Relaxed point defects in La2MgSi2 (Cmmm)

Each is one defect in a periodic cell, named by the atoms that it adds and removes. Nearby atoms may have rearranged, and its site needn't be the most stable one. Unless it was free, the lattice is the bulk crystal's, which may come from another functional.

One La vacancy (La23Mg12Si24), relaxed in r2SCAN:
59
Lattice="-11.8176 0 0 -5.9088 -7.3774 -8.9145 23.6351 0 17.8289" pbc="T T T"
Mg -13.794 -7.361 -8.892
Mg -9.842 -7.361 -8.892
Mg -9.842 -7.361 -4.48
Mg -1.976 -7.361 -4.48
Mg -5.909 -7.36 -4.442
Si -13.784 -4.395 -4.441
Si -9.851 -4.395 -4.441
Si -5.909 -4.433 -4.426
La -7.885 -5.393 -2.198
La -3.933 -5.393 -2.198
La 0 -5.376 -2.221
La -9.833 -2.002 -2.237
La -5.909 -2.006 -2.225
La -1.985 -2.002 -2.237
Si -5.909 -4.377 -0.005
Si -1.962 -4.38 0.003
Si 1.962 -4.38 0.003
Si -7.882 -2.978 0
Si -3.936 -2.978 0
Si 0 -2.974 -0.002
La -3.942 -5.356 2.229
La 0 -5.368 2.229
La 3.942 -5.356 2.229
La -5.909 -2.007 2.229
La -1.964 -1.988 2.229
La 1.964 -1.988 2.229
Si -1.962 -4.38 4.455
Si 1.962 -4.38 4.455
Si 5.909 -4.377 4.462
Si 0 -2.974 4.46
Si 3.936 -2.978 4.458
Si 7.882 -2.978 4.458
La 3.933 -5.393 6.655
La 7.885 -5.393 6.655
La 11.818 -5.376 6.678
La 1.985 -2.002 6.694
La 5.909 -2.006 6.682
La 9.833 -2.002 6.694
Mg 5.909 -7.36 8.899
Si 5.909 -4.433 8.883
Si 9.851 -4.395 8.898
Si 13.784 -4.395 8.898
Si 3.947 -3.028 8.905
Si 7.87 -3.028 8.905
Si 11.818 -2.983 8.927
Mg 3.974 -0.054 8.973
Mg 7.843 -0.054 8.973
Mg 11.818 -0.041 8.953
La 11.818 -5.359 11.143
La 7.849 -5.316 11.143
La 15.787 -5.316 11.143
La 9.776 -2.021 11.143
La 13.859 -2.021 11.143
Mg 7.843 -0.054 13.314
Mg 15.792 -0.054 13.314
Mg 11.818 -0.041 13.333
Si 11.818 -2.983 13.36
Si 15.765 -3.028 13.381
Si 19.688 -3.028 13.381

One Mg vacancy (La24Mg11Si24), relaxed in r2SCAN:
59
Lattice="-11.8176 0 0 -5.9088 -7.3774 -8.9145 23.6351 0 17.8289" pbc="T T T"
Si -13.793 -4.389 -4.464
Si -9.842 -4.389 -4.464
Si -5.909 -4.392 -4.474
La -7.878 -5.379 -2.234
La -3.939 -5.379 -2.234
La 0 -5.396 -2.246
La -9.868 -2.023 -2.211
La -5.909 -2.023 -2.237
La -1.95 -2.023 -2.211
Si -5.909 -4.408 0
Si -1.977 -4.422 0
Si 1.977 -4.422 0
Si 0 -3.052 0
Si -7.878 -2.999 0
Si -3.94 -2.999 0
Mg -7.664 0 0
Mg -4.154 0 0
La -3.939 -5.379 2.234
La 0 -5.396 2.246
La 3.939 -5.379 2.234
La -5.909 -2.023 2.237
La -1.95 -2.023 2.211
La 1.95 -2.023 2.211
Si 0 -2.985 4.44
Mg -3.922 0 4.43
Mg 3.922 0 4.43
Si -1.976 -4.389 4.464
Si 1.976 -4.389 4.464
Si 5.909 -4.392 4.474
Si 3.933 -2.988 4.45
Si 7.884 -2.988 4.45
Mg 0 0 4.477
La 3.959 -5.355 6.703
La 7.858 -5.355 6.703
La 11.818 -5.354 6.677
La 1.97 -1.998 6.68
La 5.909 -1.982 6.668
La 9.848 -1.998 6.68
Si 9.849 -4.378 8.914
Si 13.786 -4.378 8.914
Si 5.909 -4.326 8.914
Si 3.932 -2.955 8.914
Si 7.886 -2.955 8.914
Si 11.818 -2.969 8.914
Mg 3.922 0 8.914
Mg 7.895 0 8.914
Mg 11.818 0 8.914
La 7.858 -5.355 11.125
La 15.777 -5.355 11.125
La 9.848 -1.998 11.149
La 13.787 -1.998 11.149
La 11.818 -5.354 11.152
La 5.909 -1.982 11.161
Si 11.818 -2.985 13.389
Si 15.751 -2.988 13.378
Si 19.702 -2.988 13.378
Mg 7.896 0 13.399
Mg 11.818 0 13.352
Mg 15.739 0 13.399

One Si vacancy (La24Mg12Si23), relaxed in r2SCAN:
59
Lattice="-11.8176 0 0 -5.9088 -7.3774 -8.9145 23.6351 0 17.8289" pbc="T T T"
Mg -9.865 -7.369 -4.455
Mg -5.909 -7.363 -4.472
Mg -1.953 -7.369 -4.455
Si -13.79 -4.397 -4.484
Si -9.845 -4.397 -4.484
Si -5.909 -4.405 -4.522
La -7.87 -5.359 -2.245
La -3.947 -5.359 -2.245
La 0 -5.371 -2.236
La -9.839 -2.014 -2.247
La -5.909 -2.019 -2.25
La -1.979 -2.014 -2.247
Mg -1.989 -7.37 0
Mg 1.989 -7.37 0
Mg -5.909 -7.339 0
Si -5.909 -4.381 0
Si -1.973 -4.388 0
Si 1.973 -4.388 0
Si -7.883 -2.976 0
Si -3.935 -2.976 0
Si 0 -2.986 0
Mg 0 -0.172 0
Mg -7.827 -0.021 0
Mg -3.99 -0.021 0
La -3.947 -5.359 2.245
La 0 -5.371 2.236
La 3.947 -5.359 2.245
La -5.909 -2.019 2.25
La -1.979 -2.014 2.247
La 1.979 -2.014 2.247
Mg 1.953 -7.369 4.455
Mg 5.909 -7.363 4.472
Mg 9.865 -7.369 4.455
Si -1.972 -4.397 4.484
Si 1.972 -4.397 4.484
Si 5.909 -4.405 4.522
Si 0 -2.997 4.475
Si 3.939 -2.992 4.487
Si 7.878 -2.992 4.487
La 3.931 -5.362 6.727
La 7.886 -5.362 6.727
La 11.818 -5.375 6.698
La 1.971 -1.989 6.702
La 5.909 -2.025 6.735
La 9.846 -1.989 6.702
Si 9.867 -4.347 8.914
Si 13.769 -4.347 8.914
Si 3.911 -3.05 8.914
Si 7.906 -3.05 8.914
Si 11.818 -2.99 8.914
La 7.886 -5.362 11.102
La 11.818 -5.375 11.131
La 15.749 -5.362 11.102
La 5.909 -2.025 11.094
La 9.846 -1.989 11.127
La 13.789 -1.989 11.127
Si 15.757 -2.992 13.342
Si 19.696 -2.992 13.342
Si 11.818 -2.997 13.354
